Relaxed crystal structures

LiTlTe (F-43m), relaxed in r2SCAN+rVV10:
{"group": "F-43m", "cell": {"a": 6.914}, "sites": [["Tl", "4b", 0.5, 0.5, 0.5], ["Li", "4c", 0.25, 0.25, 0.25], ["Te", "4a", 0, 0, 0]]}

MgTlAs (F-43m), relaxed in r2SCAN+rVV10:
{"group": "F-43m", "cell": {"a": 6.653}, "sites": [["Tl", "4b", 0.5, 0.5, 0.5], ["Mg", "4c", 0.25, 0.25, 0.25], ["As", "4a", 0, 0, 0]]}

SrTlSb (Pnma), relaxed in r2SCAN+rVV10:
{"group": "Pnma", "cell": {"a": 9.135, "b": 4.694, "c": 9.396}, "sites": [["Sr", "4c", 0.0796, 0.25, 0.6783], ["Tl", "4c", 0.1143, 0.25, 0.0295], ["Sb", "4c", 0.193, 0.25, 0.3387]]}

SrTlSb (Pnma), relaxed in r2SCAN+rVV10:
{"group": "Pnma", "cell": {"a": 6.892, "b": 5.369, "c": 10.646}, "sites": [["Tl", "4c", 0.0228, 0.25, 0.1899], ["Sr", "4c", 0.2943, 0.25, 0.8903], ["Sb", "4c", 0.2768, 0.25, 0.5764]]}

SrTlAs (Pnma), relaxed in r2SCAN+rVV10:
{"group": "Pnma", "cell": {"a": 7.221, "b": 4.664, "c": 10.482}, "sites": [["Tl", "4c", 0.0239, 0.25, 0.1515], ["Sr", "4c", 0.3369, 0.25, 0.8721], ["As", "4c", 0.2594, 0.25, 0.5665]]}

MgTlSb (Pnma), relaxed in r2SCAN+rVV10:
{"group": "Pnma", "cell": {"a": 8.907, "b": 4.809, "c": 7.909}, "sites": [["Tl", "4c", -0.0232, 0.25, 0.1477], ["Mg", "4c", 0.3626, 0.25, 0.9269], ["Sb", "4c", 0.1872, 0.25, 0.6237]]}

MgTlSb (P4/nmm), relaxed in r2SCAN+rVV10:
{"group": "P4/nmm", "origin": 2, "cell": {"a": 4.838, "c": 7.44}, "sites": [["Mg", "2a", 0.75, 0.25, 0], ["Sb", "2c", 0.25, 0.25, 0.2176], ["Tl", "2c", 0.25, 0.25, 0.6525]]}

CaTlBi (F-43m), relaxed in r2SCAN:
{"group": "F-43m", "cell": {"a": 7.464}, "sites": [["Tl", "4b", 0.5, 0.5, 0.5], ["Ca", "4c", 0.25, 0.25, 0.25], ["Bi", "4a", 0, 0, 0]]}

TlCuTe (P213), relaxed in r2SCAN+rVV10:
{"group": "P2_13", "cell": {"a": 6.878}, "sites": [["Tl", "4a", 0.1579, 0.1579, 0.1579], ["Cu", "4a", 0.3938, 0.3938, 0.3938], ["Te", "4a", 0.8106, 0.8106, 0.8106]]}

MgTlSb (P-62m), relaxed in r2SCAN:
{"group": "P-62m", "cell": {"a": 7.63, "c": 5.075}, "sites": [["Tl", "3g", 0.5623, 0, 0.5], ["Mg", "3f", 0.2579, 0, 0], ["Sb", "1b", 0, 0, 0.5], ["Sb", "2c", "1/3", "2/3", 0]]}

CdTlSb (Pnma), relaxed in r2SCAN+rVV10:
{"group": "Pnma", "cell": {"a": 8.479, "b": 4.897, "c": 8.289}, "sites": [["Tl", "4c", -0.005, 0.25, 0.1743], ["Cd", "4c", 0.343, 0.25, 0.9115], ["Sb", "4c", 0.1979, 0.25, 0.5973]]}
